Relaxed structures: Fm-3m Cs2PbCl6(111) on R-3m YOF(0001)

1 cell of Cs2PbCl6(111) on 4 of YOF(0001), with [1-10] along [1-210]; the film is strained by +3.2% and +3.2% in the plane and −1.5% along its normal. The learned potential PET-MAD placed the film on the substrate, for up to three pairs of terminations. DFT then relaxed up to 6 Å on each side of the interface, with the rest of the substrate held and the rest of the film rigid, and the same atoms of each slab alone.

The interface (24 Cl, 8 Cs, 24 F, 24 O, 4 Pb and 24 Y atoms), relaxed in r2SCAN+rVV10:
108
Lattice="7.5721 0 0 -3.786 6.5576 0 0 0 53.76" pbc="T T F"
F 1.896 1.097 6.624
F 5.682 1.097 6.624
F 0.003 4.375 6.624
F 3.789 4.375 6.624
Y 0 2.186 7.687
Y 3.786 2.186 7.687
Y -1.893 5.464 7.687
Y 1.893 5.464 7.687
O 0.001 0 8.257
O 3.788 0 8.257
O -1.891 3.279 8.257
O 1.895 3.279 8.257
O 0 2.186 9.943
O 3.787 2.186 9.943
O -1.893 5.465 9.943
O 1.894 5.465 9.943
Y -0.001 0.001 10.505
Y 3.785 0.001 10.505
Y -1.894 3.279 10.505
Y 1.892 3.279 10.505
F 1.893 1.093 11.565
F 5.679 1.093 11.565
F 0 4.372 11.565
F 3.786 4.372 11.565
F 0 0 12.921
F 3.786 0 12.921
F -1.893 3.279 12.921
F 1.893 3.279 12.921
Y 1.893 1.093 13.967
Y 5.679 1.093 13.967
Y 0 4.372 13.967
Y 3.786 4.372 13.967
O 0 2.186 14.523
O 3.786 2.186 14.523
O -1.893 5.465 14.523
O 1.893 5.465 14.523
O 1.893 1.093 16.24
O 5.679 1.093 16.24
O 0 4.372 16.24
O 3.786 4.372 16.24
Y 0 2.186 16.796
Y 3.786 2.186 16.796
Y -1.893 5.465 16.796
Y 1.893 5.465 16.796
F 0 0 17.842
F 3.786 0 17.842
F -1.893 3.279 17.842
F 1.893 3.279 17.842
F 0 2.179 19.206
F 3.786 2.186 19.211
F -1.899 5.468 19.206
F 1.899 5.468 19.206
Y 3.786 0.011 20.244
Y 1.902 3.273 20.244
Y 5.669 3.273 20.245
Y 0 0 20.274
O 1.885 1.089 20.828
O 5.686 1.089 20.828
O 0 4.372 20.775
O 3.786 4.381 20.828
O 3.785 0.01 22.484
O 1.901 3.274 22.484
O 5.67 3.274 22.484
O -0.001 0 22.573
Y 0 4.372 22.977
Y 1.905 1.101 23.098
Y 5.666 1.1 23.098
Y 3.785 4.357 23.098
F 3.785 2.186 24.073
F -0.001 2.292 24.143
F -1.802 5.411 24.143
F 1.8 5.412 24.143
Cl 1.928 1.112 26.429
Cl 5.644 1.117 26.43
Cl 3.781 4.333 26.429
Cs -0.002 4.373 26.635
Pb 3.784 2.188 27.793
Cs 7.57 0 29.311
Cl 3.789 0.127 29.314
Cl 1.996 3.214 29.314
Cl 5.565 3.223 29.314
Cl -0.035 2.087 32.285
Cs 3.783 2.186 32.311
Cl -1.966 5.54 32.29
Cl 1.994 5.487 32.289
Pb 7.57 0.001 33.749
Cl 5.749 1.014 35.21
Cl 1.784 1.076 35.212
Cs -0.002 4.372 35.19
Cl 3.816 4.475 35.213
Cs 7.569 0.001 38.214
Cl -1.792 3.301 38.192
Cl 1.82 3.354 38.192
Cl -0.035 6.459 38.188
Pb -0.002 4.373 39.651
Cs 3.784 2.186 41.093
Cl 0.03 2.289 41.116
Cl -1.823 5.386 41.112
Cl 1.784 5.448 41.114
Cl 1.992 1.147 44.136
Cl 5.579 1.164 44.139
Cl 3.769 4.264 44.133
Cs -0.005 4.378 44.118
Pb 3.781 2.193 45.628
Cs 0.001 0 46.875
Cl 3.785 0.091 47.05
Cl 1.951 3.238 47.042
Cl 5.595 3.256 47.047

The strained slab of Fm-3m Cs2PbCl6(111) alone (24 Cl, 8 Cs and 4 Pb atoms), relaxed in r2SCAN+rVV10:
36
Lattice="7.5721 0 0 -3.786 6.5576 0 0 0 34.56" pbc="T T F"
Cl 1.954 1.123 6.958
Cl 5.616 1.144 6.959
Cl 3.766 4.303 6.956
Cs -0.003 4.37 7.133
Pb 3.779 2.19 8.363
Cl 3.791 0.117 9.867
Cl 1.977 3.216 9.867
Cl 5.566 3.239 9.867
Cs 3.78 6.556 9.862
Cl -0.037 2.075 12.861
Cs 3.781 2.174 12.887
Cl -1.968 5.527 12.865
Cl 1.992 5.474 12.865
Pb 3.782 6.546 14.324
Cl 5.747 1.002 15.785
Cl 1.782 1.063 15.787
Cs -0.004 4.359 15.766
Cl 3.813 4.463 15.789
Cl -1.794 3.288 18.768
Cl 1.818 3.341 18.768
Cl -0.037 6.447 18.763
Cs 3.781 6.546 18.789
Pb -0.004 4.36 20.227
Cs 3.781 2.174 21.669
Cl 0.027 2.277 21.691
Cl -1.825 5.373 21.688
Cl 1.782 5.435 21.69
Cl 1.99 1.135 24.712
Cl 5.576 1.151 24.714
Cl 3.766 4.251 24.709
Cs -0.007 4.365 24.694
Pb 3.779 2.181 26.204
Cs 3.785 6.545 27.451
Cl 3.782 0.079 27.625
Cl 1.949 3.226 27.617
Cl 5.593 3.244 27.623
